Relaxed structures from a DFT study of an O vacancy near the interface of amorphous Al2O3 on bixbyite In2O3(001)

They can include metastable forms and reference structures, such as a clean host or a free molecule. Learned potentials proposed many of the starting structures, and made any amorphous part.

A periodic cell (Al44In48O137, charge +1, net moment 1 μB), relaxed in r2SCAN:
229
Lattice="10.1571 0 0 0 10.1571 0 0 0 26.5713" pbc="T T T"
O 6.493 4.037 0.124
O 1.97 4.533 0.262
O 3.882 9.483 0.346
In 2.687 7.774 0.934
In 0.221 9.837 1.049
In 7.882 2.704 1.1
In 0.089 4.977 1.056
In 7.599 7.763 1.129
In 5.298 0.58 1.235
In 2.71 2.798 1.22
In 5.347 5.442 1.247
O 9.322 1.247 2.083
O 1.207 6.443 2.134
O 6.307 9.102 2.134
O 4.205 4.045 2.229
O 4.01 6.807 2.344
O 1.727 9.175 2.413
O 3.67 1.344 2.545
O 8.749 4.142 2.47
O 6.794 6.347 2.522
O 9.078 8.665 2.461
O 6.511 1.748 2.616
O 1.383 3.639 2.676
In 7.831 0.127 3.3
In 2.66 5.252 3.3
In 0.49 7.77 3.63
In 4.922 2.676 3.745
In 9.981 2.68 3.655
In 5.522 7.764 3.667
In 2.669 0.161 3.981
In 7.799 5.228 4.04
O 1.349 1.708 4.818
O 6.45 3.674 4.816
O 9.121 6.813 4.788
O 4.018 8.731 4.807
O 6.803 9.198 4.847
O 8.741 1.274 4.856
O 3.663 4.138 4.906
O 1.739 6.359 4.881
O 6.329 6.439 5.242
O 1.264 9.114 5.216
O 4.102 1.336 5.289
O 9.213 4.034 5.252
In 0.141 0.504 6.191
In 2.682 2.719 6.202
In 7.785 2.698 6.212
In 5.235 4.873 6.214
In 0.164 5.59 6.203
In 2.664 7.78 6.211
In 7.786 7.786 6.178
In 5.253 9.977 6.199
O 6.352 1.357 7.189
O 1.274 4.064 7.205
O 4.092 6.402 7.161
O 9.201 9.126 7.18
O 1.699 1.299 7.549
O 8.744 6.364 7.547
O 9.115 1.737 7.636
O 6.798 4.119 7.553
O 6.444 8.748 7.603
O 4.017 3.645 7.705
O 1.352 6.83 7.658
O 3.69 9.175 7.67
In 7.775 0.174 8.407
In 2.682 5.248 8.436
In 4.941 7.686 8.628
In 0.486 2.732 8.741
In 5.578 2.687 8.766
In 9.957 7.786 8.753
In 2.598 0.196 9.054
In 7.78 5.24 9.075
O 6.428 6.821 9.832
O 4.007 1.578 9.936
O 9.115 3.677 9.866
O 3.652 6.507 9.946
O 1.394 8.779 9.9
O 8.756 9.217 9.938
O 6.797 1.289 9.955
O 1.735 4.146 9.993
O 1.221 1.387 10.338
O 6.353 4.064 10.296
O 9.204 6.446 10.328
In 7.784 2.729 11.287
In 0.124 4.875 11.308
In 5.248 5.609 11.289
In 7.737 7.791 11.282
In 0.107 10.023 11.328
In 5.215 0.593 11.388
In 2.661 2.669 11.357
In 2.599 7.771 11.352
O 4.12 4.033 12.151
O 6.218 9.126 12.177
O 9.161 1.382 12.384
O 1.202 6.431 12.358
O 8.733 4.133 12.64
O 6.784 6.385 12.607
O 6.421 1.836 12.657
O 1.333 3.645 12.747
O 4.004 6.872 12.675
O 9.073 8.78 12.651
O 1.667 9.202 12.665
O 3.613 1.311 12.85
In 7.657 0.136 13.447
In 2.703 5.254 13.396
In 0.371 7.743 13.839
In 4.91 2.742 13.898
In 9.971 2.735 13.94
In 5.481 7.73 13.957
In 7.846 5.311 14.163
In 2.546 0.07 14.311
O 3.784 4.236 14.812
O 8.888 6.986 14.88
O 6.963 8.945 14.864
O 4.144 9.037 15.006
O 1.046 1.422 15.086
O 6.697 3.568 15.098
O 8.664 1.126 15.203
O 5.797 1.222 15.2
O 2.129 6.302 15.24
O 9.321 4.176 15.338
O 6.071 6.128 15.251
O 1.09 8.921 15.446
Al 7.238 1.998 15.8
Al 7.984 8.084 15.962
Al 4.766 0.131 16.101
Al 10.123 0.184 16.108
O 3.332 1.168 16.249
Al 6.03 4.74 16.287
Al 3.046 4.926 16.295
O 1.583 3.876 16.409
Al 1.907 2.1 16.737
Al 0.036 4.776 16.733
Al 1.675 7.297 16.686
O 9.122 9.07 16.93
O 4.619 4.088 17.119
O 0.106 6.509 17.195
O 7.469 4.872 17.4
O 7.047 7.593 17.356
O 0.624 1.084 17.539
O 7.292 2.06 17.559
O 2.848 6.122 17.639
O 5.574 9.889 17.585
O 1.461 8.508 18.024
O 9.761 3.935 18.325
Al 8 3.46 18.431
Al 7.591 6.319 18.41
Al 9.862 8.142 18.372
O 2.445 2.786 18.464
Al 4.168 3.201 18.57
Al 5.849 8.29 18.588
Al 6.506 0.809 18.723
O 4.135 7.996 18.978
Al 0.755 0.711 19.283
O 5.004 1.808 19.374
Al 1.094 3.594 19.366
Al 3.361 6.225 19.404
O 6.205 6.593 19.402
Al 2.594 8.72 19.36
O 8.902 6.955 19.452
O 6.817 9.402 19.603
O 9.739 9.54 19.613
O 6.924 3.913 19.724
O 4.285 4.568 19.661
O 2.456 0.274 19.764
O 7.715 1.45 20.03
O 0.304 2.198 20.178
O 1.882 4.878 20.27
O 2.1 7.325 20.3
Al 5.944 5.319 20.604
Al 8.235 9.838 20.665
Al 3.938 1.017 20.775
Al 6.498 2.57 20.921
O 4.292 6.271 21.216
Al 8.572 6.788 21.261
Al 3.696 4.248 21.43
O 3.107 2.484 21.512
Al 9.279 2.276 21.579
Al 1.664 6.173 21.646
O 5.545 1.228 21.732
O 7.313 5.682 21.739
O 5.454 3.949 21.794
O 7.904 8.376 21.801
O 3.745 9.502 21.771
O 9.174 0.543 22.019
O 10.056 6.121 22.008
O 7.77 2.956 22.104
Al 3.998 7.728 22.198
O 0.163 3.396 22.517
O 2.51 4.684 22.713
Al 1.842 2.861 22.823
O 1.499 0.979 22.941
O 2.407 7.36 22.864
Al 6.945 4.242 23.086
Al 2.942 0.003 23.201
Al 6.952 8.298 23.344
Al 0.013 0.081 23.398
Al 9.961 4.962 23.408
Al 5.741 1.192 23.478
O 5.227 7.747 23.493
O 0.118 8.577 23.953
O 6.911 10.027 23.979
O 4.118 0.929 24.122
O 6.176 2.736 24.165
O 8.438 4.673 24.174
O 6.129 5.397 24.172
O 7.957 7.378 24.439
Al 1.764 7.715 24.538
O 1.682 3.149 24.607
O 0.86 5.882 24.568
O 2.501 9.363 24.659
O 9.505 1.06 24.782
Al 4.841 6.375 24.888
Al 2.34 4.874 25.14
O 4.122 4.601 25.319
Al 7.497 5.797 25.263
Al 7.937 0.359 25.37
O 3.146 6.828 25.449
Al 9.457 7.776 25.391
Al 0.482 2.256 25.569
Al 5.282 3.284 25.572
Al 3.24 0.483 25.746
O 6.03 6.749 26.292
O 0.885 8.083 26.329
O 8.619 9.153 26.306
O 4.235 2.019 26.433
O 1.605 1.178 26.532
O 6.957 1.178 26.517
O 8.8 6.345 26.544
O 9.605 3.233 26.554

A periodic cell (Al44In48O137, charge +2), relaxed in r2SCAN:
229
Lattice="10.1571 0 0 0 10.1571 0 0 0 26.5713" pbc="T T T"
O 6.494 4.039 0.127
O 1.976 4.544 0.267
O 3.881 9.486 0.348
In 2.692 7.777 0.926
In 0.088 4.987 1.04
In 0.223 9.838 1.042
In 7.885 2.707 1.091
In 7.593 7.766 1.122
In 5.301 0.582 1.227
In 2.71 2.801 1.213
In 5.343 5.444 1.24
O 9.323 1.247 2.084
O 1.206 6.443 2.134
O 6.303 9.103 2.141
O 4.205 4.049 2.233
O 4.008 6.813 2.351
O 1.727 9.175 2.42
O 3.673 1.344 2.549
O 8.755 4.145 2.467
O 6.789 6.349 2.526
O 9.075 8.666 2.462
O 6.514 1.749 2.615
O 1.394 3.636 2.681
In 7.83 0.129 3.286
In 2.658 5.255 3.287
In 9.98 2.683 3.637
In 0.49 7.772 3.617
In 4.924 2.674 3.732
In 5.519 7.763 3.664
In 2.67 0.162 3.975
In 7.801 5.229 4.027
O 1.345 1.707 4.81
O 6.451 3.671 4.812
O 9.125 6.814 4.786
O 4.024 8.731 4.837
O 8.734 1.275 4.854
O 3.665 4.138 4.909
O 1.74 6.356 4.883
O 6.806 9.203 4.851
O 1.268 9.114 5.225
O 4.102 1.337 5.299
O 9.213 4.034 5.251
O 6.33 6.441 5.253
In 0.13 0.506 6.165
In 2.677 2.727 6.179
In 7.787 2.699 6.2
In 5.24 4.859 6.196
In 0.162 5.591 6.188
In 2.657 7.777 6.204
In 7.795 7.791 6.162
In 5.263 9.983 6.193
O 4.078 6.375 7.144
O 6.357 1.353 7.2
O 1.275 4.073 7.203
O 9.207 9.13 7.184
O 1.684 1.313 7.523
O 8.745 6.367 7.546
O 9.112 1.742 7.636
O 6.793 4.117 7.553
O 6.457 8.752 7.607
O 4.008 3.629 7.73
O 1.354 6.836 7.665
O 3.711 9.158 7.731
In 7.788 0.18 8.407
In 2.677 5.248 8.43
In 4.98 7.629 8.565
In 0.48 2.746 8.722
In 9.955 7.785 8.745
In 5.584 2.681 8.758
In 2.552 0.204 9.005
In 7.782 5.24 9.065
O 6.428 6.818 9.832
O 4.009 1.465 9.948
O 9.117 3.684 9.859
O 3.656 6.562 9.937
O 1.434 8.777 9.908
O 8.775 9.22 9.939
O 6.808 1.304 9.964
O 1.745 4.151 9.995
O 1.22 1.388 10.319
O 6.346 4.064 10.294
O 9.209 6.451 10.327
In 7.8 2.746 11.289
In 0.114 4.862 11.309
In 5.242 5.609 11.293
In 7.739 7.796 11.283
In 0.116 10.026 11.337
In 5.269 0.684 11.436
In 2.659 2.656 11.354
In 2.519 7.686 11.365
O 4.112 4.026 12.141
O 6.183 9.144 12.131
O 9.168 1.383 12.376
O 1.16 6.401 12.392
O 8.728 4.143 12.64
O 6.768 6.402 12.604
O 1.689 9.185 12.644
O 6.461 1.878 12.697
O 1.327 3.626 12.735
O 3.977 6.863 12.663
O 9.076 8.781 12.651
O 3.633 1.306 12.841
In 2.685 5.231 13.413
In 7.669 0.137 13.459
In 4.909 2.741 13.937
In 0.359 7.736 13.87
In 9.968 2.736 13.952
In 5.46 7.718 13.964
In 7.832 5.308 14.17
In 2.54 0.065 14.315
O 3.764 4.217 14.815
O 6.959 8.93 14.839
O 8.869 6.982 14.88
O 4.144 9.038 14.995
O 1.045 1.423 15.076
O 6.689 3.568 15.111
O 8.662 1.127 15.198
O 5.805 1.209 15.196
O 6.049 6.112 15.242
O 2.137 6.308 15.241
O 9.312 4.176 15.334
O 1.081 8.941 15.429
Al 7.238 1.998 15.808
Al 7.974 8.086 15.965
Al 4.765 0.127 16.103
Al 10.123 0.186 16.111
O 3.332 1.173 16.224
Al 6.037 4.743 16.31
Al 3.046 4.912 16.309
O 1.573 3.873 16.396
Al 1.908 2.102 16.741
Al 0.024 4.766 16.74
Al 1.682 7.267 16.713
O 9.117 9.069 16.923
O 4.617 4.084 17.118
O 0.102 6.501 17.186
O 7.037 7.583 17.349
O 7.479 4.87 17.405
O 0.628 1.083 17.535
O 7.29 2.06 17.56
O 2.843 6.104 17.649
O 5.574 9.886 17.58
O 1.46 8.502 18.017
O 9.763 3.929 18.328
Al 8.002 3.45 18.448
Al 7.594 6.32 18.416
Al 9.86 8.149 18.376
O 2.445 2.793 18.455
Al 4.17 3.202 18.58
Al 5.845 8.286 18.593
Al 6.5 0.808 18.727
O 4.129 7.992 18.971
Al 0.754 0.716 19.287
O 4.998 1.802 19.369
Al 1.098 3.597 19.375
Al 3.359 6.223 19.418
O 6.205 6.594 19.403
Al 2.592 8.721 19.361
O 8.905 6.96 19.45
O 6.817 9.402 19.6
O 9.738 9.546 19.607
O 6.919 3.915 19.726
O 4.288 4.569 19.665
O 2.455 0.276 19.758
O 7.712 1.455 20.023
O 0.306 2.201 20.181
O 1.888 4.881 20.275
O 2.094 7.327 20.299
Al 5.945 5.322 20.61
Al 8.233 9.843 20.665
Al 3.938 1.017 20.778
Al 6.502 2.574 20.927
O 4.291 6.276 21.216
Al 8.575 6.792 21.265
Al 3.699 4.248 21.438
O 3.108 2.486 21.512
Al 9.288 2.28 21.591
O 5.548 1.23 21.731
O 7.315 5.686 21.741
Al 1.665 6.177 21.65
O 5.457 3.952 21.799
O 7.905 8.38 21.8
O 3.744 9.505 21.769
O 9.176 0.546 22.017
O 10.058 6.124 22.01
O 7.776 2.96 22.105
Al 4 7.732 22.201
O 0.17 3.4 22.525
O 2.517 4.686 22.722
Al 1.849 2.863 22.83
O 1.499 0.982 22.943
O 2.409 7.364 22.864
Al 6.948 4.244 23.089
Al 2.942 0.005 23.202
Al 6.953 8.301 23.344
Al 0.015 0.081 23.397
Al 9.962 4.966 23.411
Al 5.742 1.194 23.478
O 5.229 7.748 23.495
O 0.12 8.577 23.955
O 6.911 10.029 23.979
O 4.118 0.932 24.122
O 6.18 2.737 24.166
O 8.44 4.674 24.177
O 6.13 5.398 24.176
O 7.958 7.381 24.439
Al 1.765 7.718 24.537
O 1.689 3.149 24.614
O 0.862 5.886 24.573
O 2.5 9.366 24.661
O 9.506 1.06 24.782
Al 4.843 6.382 24.887
Al 2.344 4.877 25.14
O 4.127 4.609 25.331
Al 7.5 5.8 25.261
Al 7.937 0.359 25.368
Al 9.459 7.779 25.39
O 3.148 6.834 25.451
Al 0.484 2.255 25.567
Al 5.285 3.288 25.57
Al 3.241 0.485 25.744
O 6.032 6.756 26.296
O 0.884 8.088 26.335
O 8.618 9.155 26.308
O 4.237 2.022 26.435
O 1.606 1.18 26.536
O 6.961 1.177 26.52
O 8.799 6.348 26.546
O 9.611 3.234 26.555

A periodic cell (Al44In48O137, charge +2), relaxed in HSE06:
229
Lattice="10.1571 0 0 0 10.1571 0 0 0 26.5713" pbc="T T T"
O 6.453 3.992 0.18
O 1.964 4.51 0.264
O 3.876 9.492 0.367
In 2.698 7.779 0.935
In 0.091 4.97 1.047
In 7.882 2.693 1.102
In 7.607 7.762 1.135
In 0.227 9.837 1.062
In 5.303 0.575 1.236
In 2.717 2.794 1.228
In 5.358 5.437 1.262
O 9.323 1.24 2.1
O 1.205 6.428 2.14
O 6.312 9.093 2.144
O 4.199 4.054 2.249
O 4.013 6.807 2.353
O 1.725 9.168 2.432
O 8.758 4.136 2.474
O 6.797 6.349 2.534
O 9.08 8.666 2.474
O 3.677 1.341 2.562
O 6.509 1.731 2.627
O 1.398 3.627 2.69
In 7.831 0.126 3.296
In 2.656 5.249 3.294
In 9.985 2.679 3.644
In 0.494 7.763 3.62
In 4.925 2.672 3.738
In 5.524 7.764 3.667
In 2.672 0.16 3.983
In 7.807 5.226 4.033
O 1.349 1.703 4.818
O 6.453 3.672 4.814
O 9.128 6.81 4.792
O 4.03 8.73 4.841
O 8.742 1.278 4.858
O 3.67 4.132 4.918
O 1.74 6.356 4.883
O 6.806 9.199 4.853
O 1.274 9.113 5.226
O 4.104 1.334 5.303
O 9.213 4.037 5.253
O 6.335 6.44 5.251
In 0.134 0.507 6.167
In 2.682 2.725 6.186
In 7.791 2.701 6.199
In 5.242 4.861 6.195
In 0.164 5.591 6.191
In 2.658 7.776 6.202
In 7.796 7.791 6.162
In 5.267 9.984 6.194
O 4.078 6.375 7.146
O 6.363 1.356 7.197
O 1.28 4.075 7.204
O 9.204 9.136 7.176
O 1.682 1.319 7.526
O 6.796 4.122 7.55
O 8.749 6.373 7.548
O 9.115 1.746 7.634
O 6.454 8.755 7.601
O 4.013 3.635 7.733
O 1.353 6.836 7.658
O 3.713 9.161 7.735
In 7.788 0.188 8.399
In 2.677 5.254 8.427
In 4.976 7.632 8.556
In 0.478 2.757 8.722
In 9.957 7.793 8.736
In 5.592 2.693 8.75
In 2.553 0.214 9.003
In 7.782 5.249 9.064
O 6.422 6.822 9.821
O 4.008 1.464 9.948
O 9.121 3.702 9.858
O 3.653 6.581 9.936
O 1.437 8.786 9.891
O 8.777 9.23 9.92
O 6.809 1.328 9.953
O 1.739 4.17 9.99
O 1.224 1.407 10.311
O 6.347 4.078 10.287
O 9.209 6.466 10.323
In 7.799 2.762 11.282
In 0.116 4.885 11.307
In 5.236 5.618 11.289
In 7.723 7.81 11.263
In 0.112 10.046 11.313
In 5.271 0.708 11.428
In 2.657 2.68 11.351
In 2.505 7.688 11.366
O 4.104 4.048 12.138
O 6.187 9.172 12.105
O 9.164 1.398 12.366
O 1.158 6.419 12.426
O 8.726 4.162 12.627
O 6.757 6.42 12.593
O 9.056 8.805 12.613
O 1.689 9.213 12.596
O 6.461 1.888 12.689
O 1.326 3.659 12.722
O 3.968 6.867 12.662
O 3.63 1.328 12.829
In 7.663 0.142 13.444
In 2.693 5.245 13.437
In 0.316 7.791 13.839
In 4.907 2.731 13.933
In 9.971 2.752 13.926
In 5.453 7.716 13.963
In 7.828 5.313 14.159
In 2.52 0.084 14.296
O 3.754 4.181 14.814
O 6.964 8.921 14.816
O 8.868 6.981 14.86
O 4.143 9.06 14.951
O 1.041 1.485 15.07
O 6.687 3.563 15.106
O 8.648 1.124 15.186
O 5.798 1.212 15.196
O 6.053 6.099 15.233
O 9.301 4.163 15.316
O 2.219 6.291 15.311
O 1.005 9.052 15.31
Al 7.231 1.995 15.804
Al 7.974 8.081 15.95
Al 4.755 0.122 16.088
Al 10.102 0.206 16.077
O 3.32 1.158 16.208
Al 6.046 4.732 16.306
Al 3.064 4.863 16.324
O 1.567 3.862 16.407
Al 1.899 2.089 16.721
Al 0.002 4.715 16.735
Al 1.704 7.107 16.82
O 9.12 9.06 16.907
O 4.631 4.064 17.122
O 0.085 6.441 17.181
O 7.043 7.572 17.339
O 7.481 4.856 17.41
O 0.632 1.062 17.523
O 7.283 2.047 17.558
O 5.564 9.873 17.57
O 2.847 6.006 17.72
O 1.463 8.44 17.993
O 9.755 3.895 18.329
Al 7.603 6.313 18.41
Al 9.846 8.166 18.357
O 2.447 2.775 18.451
Al 7.994 3.431 18.451
Al 4.17 3.186 18.586
Al 5.847 8.273 18.581
Al 6.49 0.796 18.722
O 4.131 7.964 18.955
Al 0.765 0.714 19.275
Al 2.594 8.691 19.346
O 4.991 1.779 19.37
Al 1.105 3.586 19.37
O 6.212 6.576 19.395
O 8.908 6.968 19.44
Al 3.38 6.195 19.459
O 6.822 9.391 19.584
O 9.746 9.546 19.591
O 2.456 0.243 19.748
O 6.921 3.895 19.733
O 4.301 4.54 19.685
O 7.707 1.44 20.024
O 0.313 2.191 20.179
O 1.895 4.864 20.281
O 2.116 7.313 20.312
Al 5.958 5.305 20.61
Al 8.239 9.836 20.654
Al 3.94 0.999 20.783
Al 6.509 2.56 20.938
O 4.302 6.266 21.215
Al 8.582 6.788 21.258
Al 3.711 4.219 21.446
O 3.112 2.464 21.519
Al 9.296 2.267 21.591
O 5.547 1.224 21.738
O 7.328 5.677 21.733
Al 1.678 6.158 21.658
O 5.469 3.944 21.812
O 7.908 8.375 21.794
O 3.746 9.499 21.78
O 9.19 0.533 22.011
O 10.067 6.119 22.005
O 7.783 2.944 22.114
Al 4.003 7.721 22.205
O 0.172 3.394 22.519
O 2.523 4.665 22.717
Al 1.845 2.853 22.83
O 2.421 7.344 22.874
O 1.504 0.974 22.954
Al 6.958 4.237 23.097
Al 2.949 0.004 23.212
Al 6.956 8.307 23.34
Al 0.019 0.077 23.403
Al 9.977 4.962 23.407
Al 5.742 1.196 23.486
O 5.239 7.736 23.491
O 0.137 8.577 23.967
O 6.913 10.03 23.983
O 4.122 0.929 24.133
O 6.182 2.733 24.181
O 8.452 4.691 24.172
O 6.145 5.394 24.187
O 7.968 7.408 24.443
Al 1.78 7.708 24.546
O 1.675 3.143 24.611
O 0.882 5.875 24.567
O 2.515 9.357 24.666
O 9.506 1.054 24.785
Al 4.849 6.364 24.899
Al 2.342 4.857 25.145
Al 7.518 5.834 25.242
O 4.124 4.6 25.315
Al 7.94 0.353 25.375
Al 9.472 7.795 25.402
O 3.161 6.831 25.474
Al 0.481 2.251 25.578
Al 5.278 3.279 25.583
Al 3.239 0.481 25.755
O 6.046 6.732 26.305
O 0.895 8.091 26.347
O 8.63 9.158 26.325
O 4.228 2.013 26.445
O 1.6 1.176 26.547
O 6.965 1.159 26.535
O 8.809 6.356 26.544
O 9.601 3.223 26.566

A periodic cell (Al44In48O137, charge +1, net moment 1 μB), relaxed in HSE06:
229
Lattice="10.1571 0 0 0 10.1571 0 0 0 26.5713" pbc="T T T"
O 6.447 3.993 0.176
O 1.955 4.5 0.261
O 3.874 9.491 0.363
In 2.691 7.779 0.944
In 7.876 2.691 1.111
In 0.089 4.96 1.067
In 7.611 7.76 1.141
In 0.221 9.837 1.069
In 5.299 0.574 1.241
In 2.715 2.792 1.236
In 5.358 5.437 1.268
O 9.319 1.241 2.1
O 1.204 6.428 2.141
O 6.313 9.092 2.138
O 4.196 4.05 2.246
O 4.012 6.802 2.345
O 1.723 9.169 2.425
O 8.751 4.133 2.478
O 6.8 6.346 2.531
O 9.081 8.665 2.474
O 3.672 1.341 2.558
O 6.504 1.729 2.627
O 1.386 3.629 2.687
In 7.83 0.125 3.31
In 2.657 5.245 3.308
In 0.493 7.76 3.634
In 9.984 2.674 3.664
In 5.527 7.762 3.671
In 4.921 2.673 3.751
In 2.672 0.156 3.991
In 7.803 5.223 4.047
O 1.353 1.7 4.828
O 6.451 3.67 4.819
O 9.126 6.805 4.795
O 4.024 8.727 4.811
O 8.748 1.272 4.862
O 3.667 4.128 4.916
O 1.74 6.355 4.883
O 6.804 9.192 4.85
O 6.335 6.434 5.242
O 1.27 9.109 5.219
O 4.105 1.33 5.294
O 9.213 4.032 5.255
In 0.146 0.5 6.195
In 2.688 2.712 6.209
In 7.789 2.694 6.214
In 5.238 4.868 6.215
In 0.166 5.585 6.207
In 2.668 7.775 6.211
In 7.788 7.782 6.18
In 5.257 9.974 6.202
O 6.359 1.353 7.19
O 1.28 4.06 7.208
O 4.093 6.395 7.162
O 9.201 9.125 7.178
O 8.75 6.364 7.549
O 1.701 1.297 7.556
O 9.121 1.734 7.635
O 6.802 4.116 7.553
O 6.444 8.747 7.6
O 4.024 3.644 7.708
O 1.354 6.825 7.655
O 3.694 9.168 7.672
In 7.778 0.174 8.404
In 2.685 5.245 8.435
In 4.942 7.68 8.621
In 0.488 2.732 8.742
In 9.961 7.786 8.749
In 5.586 2.688 8.764
In 2.605 0.195 9.055
In 7.784 5.24 9.074
O 6.427 6.817 9.824
O 6.805 1.301 9.948
O 4.014 1.571 9.941
O 9.121 3.682 9.865
O 3.655 6.508 9.942
O 1.399 8.78 9.897
O 8.762 9.216 9.927
O 1.733 4.147 9.989
O 1.229 1.39 10.336
O 6.358 4.067 10.292
O 9.206 6.447 10.323
In 7.788 2.736 11.285
In 0.129 4.88 11.305
In 5.249 5.61 11.284
In 7.735 7.794 11.269
In 0.11 10.028 11.316
In 5.227 0.607 11.387
In 2.666 2.675 11.355
In 2.595 7.764 11.352
O 4.119 4.04 12.148
O 6.231 9.141 12.161
O 9.162 1.384 12.378
O 1.207 6.431 12.37
O 8.74 4.138 12.632
O 6.783 6.389 12.595
O 9.074 8.787 12.629
O 6.428 1.839 12.655
O 1.337 3.652 12.739
O 4.006 6.87 12.67
O 1.666 9.205 12.653
O 3.619 1.319 12.848
In 7.664 0.134 13.439
In 2.713 5.253 13.402
In 0.359 7.761 13.821
In 4.911 2.735 13.898
In 9.98 2.734 13.928
In 5.488 7.726 13.947
In 7.851 5.309 14.153
In 2.549 0.064 14.301
O 3.791 4.226 14.81
O 6.972 8.935 14.845
O 8.89 6.983 14.857
O 4.159 9.047 14.979
O 1.042 1.414 15.073
O 6.7 3.563 15.097
O 8.661 1.117 15.196
O 5.798 1.227 15.204
O 6.089 6.121 15.238
O 9.324 4.165 15.322
O 2.153 6.282 15.254
O 1.087 8.917 15.423
Al 7.242 1.994 15.8
Al 7.985 8.071 15.949
Al 4.769 0.128 16.093
Al 10.13 0.172 16.095
O 3.327 1.154 16.23
Al 6.031 4.736 16.279
Al 3.046 4.91 16.296
O 1.582 3.859 16.405
Al 1.909 2.085 16.728
Al 0.033 4.756 16.723
Al 1.67 7.256 16.697
O 9.127 9.056 16.914
O 4.622 4.087 17.119
O 0.095 6.487 17.181
O 7.464 4.87 17.401
O 7.049 7.591 17.351
O 0.635 1.064 17.529
O 7.294 2.055 17.561
O 5.568 9.888 17.584
O 2.838 6.096 17.651
O 1.456 8.479 18.02
O 9.758 3.922 18.315
Al 7.994 3.46 18.427
Al 7.591 6.319 18.407
Al 9.855 8.143 18.363
O 2.448 2.775 18.456
Al 4.168 3.199 18.571
Al 5.848 8.287 18.585
Al 6.5 0.808 18.726
O 4.134 7.982 18.97
Al 0.759 0.704 19.275
O 5 1.804 19.377
Al 1.096 3.586 19.355
Al 3.352 6.209 19.411
O 6.21 6.591 19.402
O 8.902 6.956 19.446
Al 2.595 8.705 19.353
O 6.818 9.402 19.595
O 9.737 9.539 19.6
O 6.928 3.905 19.727
O 4.29 4.561 19.662
O 2.456 0.257 19.762
O 7.71 1.443 20.041
O 0.302 2.191 20.165
O 1.885 4.878 20.25
O 2.111 7.321 20.309
Al 5.946 5.314 20.603
Al 8.237 9.834 20.658
Al 3.933 1.013 20.781
Al 6.494 2.569 20.927
O 4.289 6.262 21.215
Al 8.572 6.785 21.257
Al 3.697 4.242 21.425
O 3.103 2.479 21.51
Al 9.271 2.266 21.568
Al 1.672 6.163 21.646
O 5.536 1.231 21.738
O 7.315 5.678 21.735
O 5.455 3.949 21.796
O 7.902 8.373 21.797
O 3.743 9.501 21.781
O 9.184 0.535 22.014
O 10.061 6.12 22.001
O 7.766 2.947 22.112
Al 3.995 7.721 22.198
O 0.154 3.392 22.5
O 2.497 4.675 22.691
Al 1.831 2.86 22.814
O 2.412 7.35 22.871
O 1.503 0.977 22.951
Al 6.95 4.243 23.09
Al 2.946 0.004 23.211
Al 6.949 8.307 23.34
Al 0.016 0.084 23.403
Al 9.975 4.959 23.4
Al 5.737 1.2 23.483
O 5.232 7.737 23.487
O 0.13 8.583 23.966
O 6.908 10.033 23.982
O 4.119 0.929 24.133
O 6.172 2.739 24.176
O 8.447 4.694 24.166
O 6.14 5.395 24.184
O 7.962 7.409 24.442
Al 1.774 7.71 24.546
O 1.657 3.155 24.596
O 0.874 5.879 24.563
O 2.511 9.359 24.665
O 9.501 1.06 24.785
Al 4.842 6.361 24.898
Al 2.331 4.864 25.148
Al 7.513 5.834 25.243
O 4.112 4.596 25.298
Al 7.936 0.355 25.376
Al 9.467 7.795 25.402
O 3.152 6.827 25.471
Al 0.476 2.258 25.577
Al 5.27 3.28 25.581
Al 3.236 0.483 25.755
O 6.038 6.728 26.301
O 0.892 8.09 26.342
O 8.626 9.16 26.323
O 4.223 2.014 26.443
O 1.597 1.181 26.54
O 6.959 1.163 26.531
O 8.804 6.356 26.543
O 9.592 3.226 26.565
